Relaxed structures: I4/mmm In(101) on Fd-3m ZnGa2O4(111)

6 cells of In(101) on 2 of ZnGa2O4(111), with [1-3-1] along [1-10]; the film is strained by +2.7% and +2.1% in the plane and −4.1% along its normal. The learned potential PET-MAD placed the film on the substrate, for up to three pairs of terminations. DFT then relaxed up to 6 Å on each side of the interface, with the rest of the substrate held and the rest of the film rigid, and the same atoms of each slab alone.

The slab of Fd-3m ZnGa2O4(111) alone (32 Ga, 64 O and 16 Zn atoms), relaxed in r2SCAN+rVV10:
112
Lattice="-2.9424 5.0964 0 -8.8272 -5.0964 0 0 0 32" pbc="T T F"
Ga -5.886 3.393 6.641
Zn -5.973 -3.449 7.341
Zn -2.861 1.744 7.375
O -2.982 -0.127 7.485
O -7.248 2.604 7.502
O -4.54 2.577 7.494
O -10.18 -2.481 7.703
O -7.443 -2.467 7.66
O -8.798 -0.116 7.661
O -5.845 0.022 7.809
O -0.044 -0.025 7.793
Ga -7.383 -0.867 8.633
Ga -10.254 -0.83 8.65
Ga -8.789 -3.37 8.652
Ga -4.491 -0.826 8.837
Ga -5.906 1.618 8.837
Ga -4.317 4.302 8.866
O -2.935 -1.694 9.684
O -8.808 -1.688 9.79
O -7.503 -4.332 9.929
O -4.504 0.796 9.944
O -5.855 -1.556 9.966
O -7.217 0.804 9.968
O -1.366 0.766 9.969
O -2.961 3.531 9.97
Zn -5.932 -3.425 10.595
Zn -2.898 1.725 10.631
Ga -8.792 -5.076 11.172
Ga -5.921 -0.02 11.198
Zn -8.835 -1.703 11.719
Zn -2.934 -1.694 11.777
O -8.827 -3.553 12.448
O -10.433 -0.772 12.448
O -7.222 -0.772 12.448
O -4.548 -0.772 12.448
O -1.337 -0.772 12.448
O -5.885 1.544 12.448
O -5.885 -3.398 12.557
O -2.942 1.699 12.557
Ga -7.356 -4.247 13.594
Ga -5.885 -1.699 13.594
Ga -7.356 0.849 13.594
Ga -4.414 0.849 13.594
Ga -1.471 0.849 13.594
Ga -2.942 3.398 13.594
O -5.885 0 14.631
O 0 0 14.631
O -7.222 -2.626 14.741
O -4.548 -2.626 14.741
O -8.827 0.155 14.741
O -2.942 0.155 14.741
O -4.279 2.471 14.741
O -1.606 2.471 14.741
Zn -8.827 -1.699 15.396
Zn -2.942 -1.699 15.396
Ga -5.885 -3.398 15.997
Ga -2.942 1.699 15.997
Zn -5.885 0 16.597
Zn 0 0 16.597
O -7.222 -4.169 17.253
O -5.885 -1.854 17.253
O -7.49 0.927 17.253
O -4.279 0.927 17.253
O -1.605 0.927 17.253
O -2.942 3.243 17.253
O -8.827 -1.699 17.362
O -2.942 -1.699 17.362
Ga -7.356 -2.548 18.399
Ga -4.414 -2.548 18.399
Ga -8.827 0 18.399
Ga -2.942 0 18.399
Ga -4.414 2.548 18.399
Ga -1.471 2.548 18.399
O -5.885 -3.398 19.436
O -2.942 1.699 19.436
O -8.827 -3.243 19.545
O -10.164 -0.927 19.545
O -7.49 -0.927 19.545
O -4.279 -0.927 19.545
O -1.605 -0.927 19.545
O -5.885 1.854 19.545
Zn -5.893 -0.005 20.198
Zn -8.82 -5.092 20.259
Ga -8.863 -1.72 20.809
Ga -2.906 -1.678 20.786
Zn -5.931 -3.424 21.356
Zn -2.895 1.726 21.388
O -7.466 -2.468 22.025
O -8.812 -0.135 22.025
O -2.969 -0.143 22.027
O -4.551 2.598 22.027
O -10.15 -2.462 22.062
O -4.325 -2.496 22.054
O -0.016 -0.009 22.195
O -5.895 -0.005 22.319
Ga -7.457 -0.907 23.119
Ga -4.329 -0.875 23.152
Ga -5.865 1.785 23.151
Ga -8.859 -3.422 23.326
Ga -10.336 -0.865 23.326
Ga -1.439 -0.831 23.345
O -8.781 -1.672 24.206
O -2.975 -1.718 24.19
O -7.477 -4.317 24.282
O -1.379 0.771 24.323
O -2.965 3.516 24.323
O -5.843 -1.581 24.528
O -7.233 0.829 24.529
O -4.51 0.794 24.49
Zn -5.974 -3.449 24.634
Zn -2.846 1.754 24.637
Ga -5.876 0.005 25.332

The strained slab of I4/mmm In(101) alone (30 In atoms), relaxed in r2SCAN+rVV10:
30
Lattice="-2.9424 5.0964 0 -8.8272 -5.0964 0 0 0 24" pbc="T T F"
In -8.25 -1.676 6.894
In -11.193 0.023 6.894
In -5.308 0.023 6.894
In -8.25 1.722 6.894
In -2.365 1.722 6.894
In -5.308 3.42 6.894
In -9.239 -3.387 9.52
In -6.297 -1.688 9.52
In -9.239 0.011 9.52
In -3.354 0.011 9.52
In -6.297 1.709 9.52
In -3.354 3.408 9.52
In -7.302 -3.359 11.995
In -10.245 -1.66 11.995
In -4.36 -1.66 11.995
In -7.302 0.038 11.995
In -1.417 0.038 11.995
In -4.36 1.737 11.995
In -8.295 -1.667 14.524
In -11.238 0.032 14.524
In -5.353 0.032 14.524
In -8.295 1.731 14.524
In -2.411 1.731 14.524
In -5.353 3.43 14.524
In -9.301 -3.363 17.162
In -6.358 -1.664 17.162
In -9.301 0.034 17.162
In -3.416 0.034 17.162
In -6.358 1.733 17.162
In -3.416 3.432 17.162
